Relaxed surfaces of WO3F9NaTiRb4 (Pm)

Miller indices refer to the conventional cell with roughly a = 6.0 Å, b = 6.0 Å, c = 8.6 Å, beta = 90.2°. A slab's termination, or an adsorbate's site, needn't be the most stable one. Unless it was free, the lattice is the bulk crystal's, which may come from another functional.

A (011) slab (54 F, 6 Na, 18 O, 24 Rb, 6 Ti and 6 W atoms), relaxed in r2SCAN with the first 40 atoms held:
114
Lattice="10.6015 0 0 0.0149 12.031 0 0 0 30.7339" pbc="T T F"
Na 10.39 0.005 12.895
Na 10.398 6.02 12.895
Rb 3.291 0.059 14.128
Rb 3.299 6.074 14.128
F 0.708 1.626 14.208
Rb 8.544 2.953 14.164
F 0.744 4.421 14.189
F 0.715 7.642 14.208
Rb 8.551 8.968 14.164
F 0.751 10.437 14.189
F 8.388 0.03 14.268
F 6.074 1.375 14.331
F 3.036 2.984 14.305
O 6.017 4.736 14.265
F 8.395 6.046 14.268
F 6.081 7.391 14.331
F 3.044 8.999 14.305
O 6.024 10.751 14.265
Ti 1.372 3.033 15.446
W 6.78 5.827 15.376
Ti 1.38 9.048 15.446
W 6.787 11.843 15.376
F 7.496 1.373 16.405
O 10.588 3.042 16.397
F 7.503 7.389 16.405
O 10.596 9.057 16.397
F 5.165 0.049 16.478
F 2.287 1.624 16.511
F 2.32 4.419 16.488
O 7.54 4.734 16.486
F 5.173 6.065 16.478
F 2.294 7.64 16.511
F 2.327 10.435 16.488
O 7.548 10.75 16.486
Rb 10.228 0.058 16.641
Rb 4.987 2.959 16.603
Rb 10.235 6.073 16.641
Rb 4.994 8.974 16.603
Na 3.18 0 17.839
Na 3.187 6.016 17.839
Na 6.979 0.013 8.27
O 2.581 10.923 9.037
Rb 10.21 6.075 9.112
Rb 10.423 0.015 9.233
F 4.998 0.14 9.155
O 2.332 4.869 9.18
F 7.89 1.603 9.306
F 4.81 6.035 9.277
F 7.941 10.46 9.277
F 2.754 1.563 9.37
F 7.956 4.361 9.374
F 2.63 7.562 9.416
F 7.922 7.707 9.386
F 10.297 2.871 9.473
Rb 5.256 8.808 9.512
F 10.313 9.084 9.484
Rb 5.261 3.09 9.557
W 3.367 11.904 10.225
W 3.182 5.871 10.303
Ti 8.61 3.013 10.55
Ti 8.605 9.059 10.553
O 4.12 10.718 11.251
F 1.77 0.054 11.367
F 4.141 1.298 11.433
O 3.875 4.702 11.399
F 1.602 6.159 11.44
O 7.242 2.967 11.546
F 4.015 7.311 11.496
O 7.231 9.146 11.533
F 9.509 1.567 11.603
F 9.546 4.393 11.59
Rb 6.775 6.044 11.62
F 9.485 7.657 11.624
F 9.549 10.484 11.577
Rb 1.569 2.959 11.679
Rb 1.6 9.018 11.692
Rb 6.798 0.047 11.759
Rb 6.726 6.03 18.992
Rb 6.742 0.039 19.111
F 4.097 1.653 19.106
Rb 1.349 2.995 19.061
F 6.392 3.092 19.149
F 4.108 4.465 19.138
F 4.09 7.573 19.146
F 6.383 8.913 19.123
Rb 1.385 8.977 19.065
F 4.089 10.381 19.1
F 9.567 1.291 19.226
F 1.38 0.145 19.327
F 9.453 7.309 19.276
O 9.727 10.719 19.346
F 1.215 6.063 19.367
O 9.472 4.704 19.478
Ti 4.732 3.03 20.364
Ti 4.738 9.015 20.36
W 10.398 11.894 20.449
W 10.224 5.892 20.504
Rb 8.257 2.798 21.144
Rb 8.26 9.098 21.082
F 0.317 1.565 21.322
F 5.69 1.659 21.297
O 3.342 3.079 21.302
F 0.228 7.584 21.347
O 3.364 8.967 21.317
F 5.722 10.381 21.264
F 5.737 4.428 21.405
F 5.735 7.608 21.397
F 8.746 0.027 21.451
Rb 3.119 6.038 21.55
F 8.583 6.168 21.568
O 0.645 10.904 21.584
Rb 3.364 0.011 21.691
O 0.413 4.915 21.692
Na 6.616 6.02 22.466

A (011) slab (27 F, 3 Na, 9 O, 12 Rb, 3 Ti and 3 W atoms), relaxed in r2SCAN with the first 19 atoms held:
57
Lattice="6.0155 0 0 -0.0131 10.6015 0 0 0 29.5359" pbc="T T F"
Na 5.998 10.39 12.895
Rb 5.953 3.291 14.128
F 1.593 0.738 14.189
F 4.389 0.706 14.208
Rb 3.052 8.54 14.164
F 3.028 3.033 14.305
O 1.272 6.011 14.265
F 4.633 6.072 14.331
F 5.975 8.388 14.268
Ti 2.981 1.369 15.446
W 0.18 6.772 15.376
F 4.633 7.494 16.405
O 2.96 10.584 16.397
F 1.593 2.314 16.488
F 4.389 2.285 16.511
F 5.96 5.165 16.478
O 1.272 7.534 16.486
Rb 3.05 4.983 16.603
Rb 5.945 10.228 16.641
F 1.906 8.906 8.505
Rb 6.003 0.21 8.785
Na 0.503 7.343 8.946
O 1.394 2.779 9.047
F 4.74 2.853 9.096
Rb 3.209 5.145 9.182
F 0.063 5.153 9.174
F 4.505 8.08 9.25
F 3.492 0.054 9.612
W 0.284 3.457 10.193
Ti 2.929 8.845 10.203
O 2.207 7.324 10.528
F 0.009 1.846 11.236
F 4.72 4.18 11.244
F 1.531 9.802 11.199
O 1.361 4.21 11.324
F 4.178 9.096 11.676
Rb 3.082 1.75 11.844
Rb 5.784 6.702 11.923
Na 6.01 3.13 17.941
F 1.635 4.107 18.986
F 4.393 4.138 18.976
F 2.997 6.415 18.999
Rb 3.014 1.386 19.193
Rb -0.004 6.725 19.192
F 4.704 9.527 19.158
F 5.871 1.291 19.251
O 1.291 9.626 19.308
Ti 3.013 4.767 20.289
W 0.116 10.297 20.417
O 3.037 3.355 21.195
F 1.628 5.706 21.211
F 4.395 5.72 21.205
Rb 3.062 8.217 21.184
F 4.45 0.25 21.278
F 5.953 8.686 21.43
O 1.12 0.598 21.508
Rb 0.01 3.381 21.755

A (101) slab (54 F, 6 Na, 18 O, 24 Rb, 6 Ti and 6 W atoms), relaxed in r2SCAN with the first 40 atoms held:
114
Lattice="10.6053 0 0 0 11.991 0 0 0 30.7779" pbc="T T F"
Na 0.198 0 12.909
Na 0.198 5.996 12.909
Rb 2.086 2.998 14.141
Rb 2.086 8.993 14.141
Rb 7.272 0 14.19
F 9.858 1.604 14.198
F 9.858 4.391 14.198
Rb 7.272 5.996 14.19
F 9.858 7.6 14.198
F 9.858 10.387 14.198
F 2.213 0 14.264
F 4.577 1.257 14.259
F 7.539 2.998 14.347
F 4.577 4.738 14.259
F 2.213 5.996 14.264
F 4.577 7.253 14.259
F 7.539 8.993 14.347
F 4.577 10.734 14.259
Ti 9.229 2.998 15.45
Ti 9.229 8.993 15.45
W 3.703 0 15.555
W 3.703 5.996 15.555
O 0.014 2.998 16.395
O 0.014 8.993 16.395
F 5.443 0 16.464
O 3.085 1.347 16.455
F 8.306 1.602 16.523
F 8.306 4.394 16.523
O 3.085 4.649 16.455
F 5.443 5.996 16.464
O 3.085 7.342 16.455
F 8.306 7.597 16.523
F 8.306 10.389 16.523
O 3.085 10.644 16.455
Rb 5.626 2.998 16.58
Rb 5.626 8.993 16.58
Rb 0.311 0 16.71
Rb 0.311 5.996 16.71
Na 7.399 0 17.869
Na 7.399 5.996 17.869
Na 3.647 0 8.283
F 5.68 0 9.083
Rb 0.293 5.996 9.119
Rb 0.096 0 9.214
F 8.062 1.267 9.196
F 5.865 5.996 9.224
F 8.062 10.724 9.196
F 2.709 1.591 9.281
F 8.235 4.721 9.304
F 8.235 7.27 9.304
F 2.709 10.4 9.281
Rb 5.346 3.161 9.443
F 2.662 4.348 9.376
F 2.662 7.643 9.376
Rb 5.346 8.83 9.443
F 0.314 2.899 9.473
F 0.314 9.092 9.473
W 7.137 0 10.425
Ti 2.013 2.989 10.541
W 7.294 5.996 10.519
Ti 2.013 9.002 10.541
O 6.468 1.339 11.31
O 6.468 10.652 11.31
F 8.821 0 11.432
O 6.652 4.657 11.434
O 6.652 7.334 11.434
O 3.391 2.929 11.522
F 9.002 5.996 11.495
O 3.391 9.062 11.522
F 1.096 1.554 11.597
Rb 9.056 2.981 11.621
F 1.099 4.367 11.619
F 1.099 7.625 11.619
Rb 9.056 9.01 11.621
F 1.096 10.437 11.597
Rb 3.762 5.996 11.669
Rb 3.743 0 11.801
F 6.501 1.637 19.139
Rb 9.252 2.998 19.079
Rb 3.857 5.996 19.062
Rb 9.252 8.993 19.079
F 6.501 10.354 19.139
Rb 3.83 0 19.178
F 4.208 3.097 19.157
F 6.499 4.449 19.178
F 6.499 7.542 19.178
F 4.208 8.894 19.157
F 9.256 0 19.311
F 0.975 1.257 19.276
F 1.151 4.746 19.343
F 1.151 7.245 19.343
F 0.975 10.734 19.276
F 9.402 5.996 19.368
Ti 5.853 3.01 20.389
Ti 5.853 8.981 20.389
W 0.114 0 20.633
W 0.27 5.996 20.665
Rb 2.295 2.874 21.074
Rb 2.295 9.117 21.074
F 4.869 1.65 21.309
O 7.229 3.056 21.346
O 7.229 8.935 21.346
F 4.869 10.341 21.309
F 1.876 0 21.412
F 4.85 4.415 21.429
F 4.85 7.576 21.429
O 10.1 1.357 21.511
F 2.046 5.996 21.529
O 10.1 10.634 21.511
O 10.276 4.642 21.561
Rb 7.442 5.996 21.58
O 10.276 7.349 21.561
Rb 7.202 0 21.747
Na 3.975 5.996 22.51

A (10-1) slab (54 F, 6 Na, 18 O, 24 Rb, 6 Ti and 6 W atoms), relaxed in r2SCAN with the first 40 atoms held:
114
Lattice="10.6202 0 0 0 11.991 0 0 0 30.7571" pbc="T T F"
Na 7.008 0 12.902
Na 7.008 5.996 12.902
Rb 5.171 2.998 14.098
Rb 5.171 8.993 14.098
F 4.997 0 14.226
Rb 10.597 0 14.156
F 2.628 1.257 14.248
F 7.873 1.604 14.246
F 7.873 4.391 14.246
F 2.628 4.738 14.248
F 4.997 5.996 14.226
Rb 10.597 5.996 14.156
F 2.628 7.253 14.248
F 7.873 7.6 14.246
F 7.873 10.387 14.246
F 2.628 10.734 14.248
O 10.197 2.998 14.32
O 10.197 8.993 14.32
Ti 8.818 2.998 15.281
Ti 8.818 8.993 15.281
W 3.526 0 15.527
W 3.526 5.996 15.527
O 4.145 1.347 16.426
O 4.145 4.649 16.426
O 4.145 7.342 16.426
O 4.145 10.644 16.426
F 1.788 0 16.457
F 9.49 1.602 16.526
Rb 1.627 2.998 16.532
F 7.183 2.998 16.465
F 9.49 4.394 16.526
F 1.788 5.996 16.457
F 9.49 7.597 16.526
Rb 1.627 8.993 16.532
F 7.183 8.993 16.465
F 9.49 10.389 16.526
Rb 6.942 0 16.658
Rb 6.942 5.996 16.658
Na 10.422 0 17.855
Na 10.422 5.996 17.855
Na 3.542 0 8.279
F 1.512 0 9.079
Rb 6.94 5.996 9.056
Rb 7.167 0 9.155
F 9.748 1.267 9.21
F 1.323 5.996 9.2
F 9.748 10.725 9.21
F 4.414 1.595 9.331
F 9.564 4.723 9.31
F 9.564 7.268 9.31
F 4.414 10.396 9.331
O 6.814 2.92 9.402
F 4.482 4.365 9.443
F 4.482 7.626 9.443
O 6.814 9.071 9.402
Rb 1.939 3.159 9.52
Rb 1.939 8.832 9.52
W 0.069 0 10.428
Ti 5.438 2.986 10.356
Ti 5.438 9.005 10.356
W 10.531 5.996 10.505
O 0.736 1.338 11.316
O 0.736 10.653 11.316
F 9.002 0 11.439
O 0.554 4.658 11.421
O 0.554 7.333 11.421
F 8.829 5.996 11.505
F 6.074 1.555 11.593
F 3.78 2.925 11.582
Rb 8.797 2.984 11.602
F 6.1 4.348 11.622
F 6.1 7.643 11.622
Rb 8.797 9.007 11.602
F 3.78 9.066 11.582
F 6.074 10.436 11.593
Rb 3.495 5.996 11.658
Rb 3.501 0 11.777
Rb 3.412 5.996 19.038
Rb 8.611 3.004 19.051
Rb 8.611 8.987 19.051
Rb 3.447 0 19.171
F 0.672 1.619 19.151
O 2.955 3.081 19.185
F 0.656 4.444 19.167
F 0.656 7.547 19.167
O 2.955 8.91 19.185
F 0.672 10.372 19.151
F 8.563 0 19.268
F 6.236 1.257 19.264
F 6.061 4.745 19.343
F 6.061 7.246 19.343
F 6.236 10.734 19.264
F 8.415 5.996 19.357
Ti 1.595 3.011 20.188
Ti 1.595 8.98 20.188
W 7.12 0 20.604
W 6.95 5.996 20.657
Rb 4.985 2.869 21.128
Rb 4.985 9.122 21.128
F 10.535 3.092 21.288
F 10.535 8.899 21.288
F 5.365 0 21.409
F 2.286 1.666 21.355
F 2.302 4.419 21.443
F 2.302 7.572 21.443
F 2.286 10.325 21.355
O 7.744 1.357 21.479
F 5.169 5.996 21.524
Rb 10.421 5.996 21.515
O 7.744 10.634 21.479
O 7.54 4.641 21.558
O 7.54 7.35 21.558
Rb 0.021 0 21.658
Na 3.223 5.996 22.49

A (11-1) slab (27 F, 3 Na, 9 O, 12 Rb, 3 Ti and 3 W atoms), relaxed in r2SCAN with the first 23 atoms held:
57
Lattice="8.4931 0 0 4.2231 9.724 0 0 0 27.9554" pbc="T T F"
F 4.296 4.757 11.768
Rb 2.138 2.716 12.421
F 8.436 7.82 12.369
Rb 6.303 2.743 12.498
F 4.244 7.32 12.553
F 4.235 0.626 13.306
F 6.071 5.536 13.37
O 10.845 5.561 13.391
F 8.478 0.722 13.59
W 4.077 5.641 13.555
F 4.233 3.812 14.272
Rb 6.365 8.442 14.363
Rb 10.537 8.479 14.427
O 8.484 3.263 14.534
O 4.254 6.396 15.106
Na 4.216 1.635 15.35
F 6.496 1.619 15.346
Ti 8.479 1.755 15.274
F 1.953 1.586 15.364
F 8.528 6.615 15.586
Rb 6.37 4.574 16.239
F 12.669 9.679 16.187
Rb 2.042 4.601 16.316
F 8.567 2.243 7.99
F 8.775 5.019 8.314
Rb 2.049 0.543 8.829
Rb 6.419 0.606 8.821
O 6.662 3.549 9.309
F 1.868 3.214 9.529
W 8.388 3.595 9.493
F 4.184 8.507 9.605
F 8.463 8.579 9.823
F 8.379 1.879 10.553
Rb 10.509 6.64 10.553
O 4.281 1.389 10.687
Rb 6.434 6.598 10.673
O 8.539 4.518 10.968
Na 4.203 9.487 11.547
Ti 8.469 9.628 11.483
F 10.421 9.439 11.605
F 6.501 9.493 11.58
F 8.469 9.137 16.299
F 8.474 2.444 17.137
F 10.301 7.46 17.145
O 6.598 7.45 17.184
W 8.317 7.493 17.409
F 4.214 2.026 17.606
Rb 6.48 0.409 18.063
Rb 1.927 0.46 18.087
O 4.238 4.836 18.065
F 8.493 5.697 18.126
O 8.469 8.439 18.857
F 2.274 3.094 19.001
F 6.176 3.067 18.996
Ti 4.23 3.454 18.964
Na 8.456 3.629 19.045
F 4.233 3.77 20.751

A (111) slab (27 F, 3 Na, 9 O, 12 Rb, 3 Ti and 3 W atoms), relaxed in r2SCAN with the first 27 atoms held:
57
Lattice="8.4931 0 0 4.2514 9.7159 0 0 0 27.9003" pbc="T T F"
F 2.255 0.22 11.517
F 6.204 0.186 11.503
Na 8.468 0.227 11.533
Ti 4.237 0.36 11.58
F 8.547 4.972 11.771
O 4.243 1.875 12.307
Rb 10.556 7.035 12.52
Rb 6.384 7.064 12.451
F 8.484 2.42 12.577
F 8.477 9.074 13.296
O 6.604 4.194 13.406
F 10.322 4.195 13.374
F 4.227 8.91 13.548
W 8.328 4.114 13.571
F 8.495 5.941 14.271
Rb 2.129 1.345 14.392
Rb 6.294 1.302 14.461
F 4.195 6.394 14.551
O 8.505 3.362 15.123
F 6.195 8.05 15.324
F 10.739 8.084 15.338
Na 8.459 8.091 15.354
Ti 4.228 8.224 15.401
F 4.286 3.12 15.593
O 8.475 0.023 16.129
Rb 6.295 5.183 16.341
Rb 10.616 5.212 16.272
F 4.33 7.43 7.996
F 4.516 4.647 8.352
Rb 6.322 9.118 8.849
Rb 10.632 9.057 8.839
O 10.906 6.139 9.321
W 4.141 6.096 9.51
F 6.125 6.436 9.53
F 8.454 1.242 9.605
F 4.241 1.044 9.752
Rb 6.326 3.135 10.487
F 4.151 7.823 10.542
Rb 2.125 3.158 10.616
F 8.484 8.253 10.691
O 4.287 5.195 10.997
F 4.227 0.561 16.438
F 4.228 7.254 17.139
O 2.354 2.308 17.237
F 6.072 2.297 17.16
F 8.459 6.736 17.203
W 4.08 2.286 17.438
F 4.258 4.111 18.064
Rb 10.679 9.348 18.234
Rb 6.235 9.27 18.266
F 6.526 6.397 18.921
F 10.415 6.383 18.895
O 4.264 1.493 18.96
Na 4.215 6.075 19.053
Ti 8.476 6.641 19.173
O 8.48 8.227 19.638
F 8.479 5.495 20.575
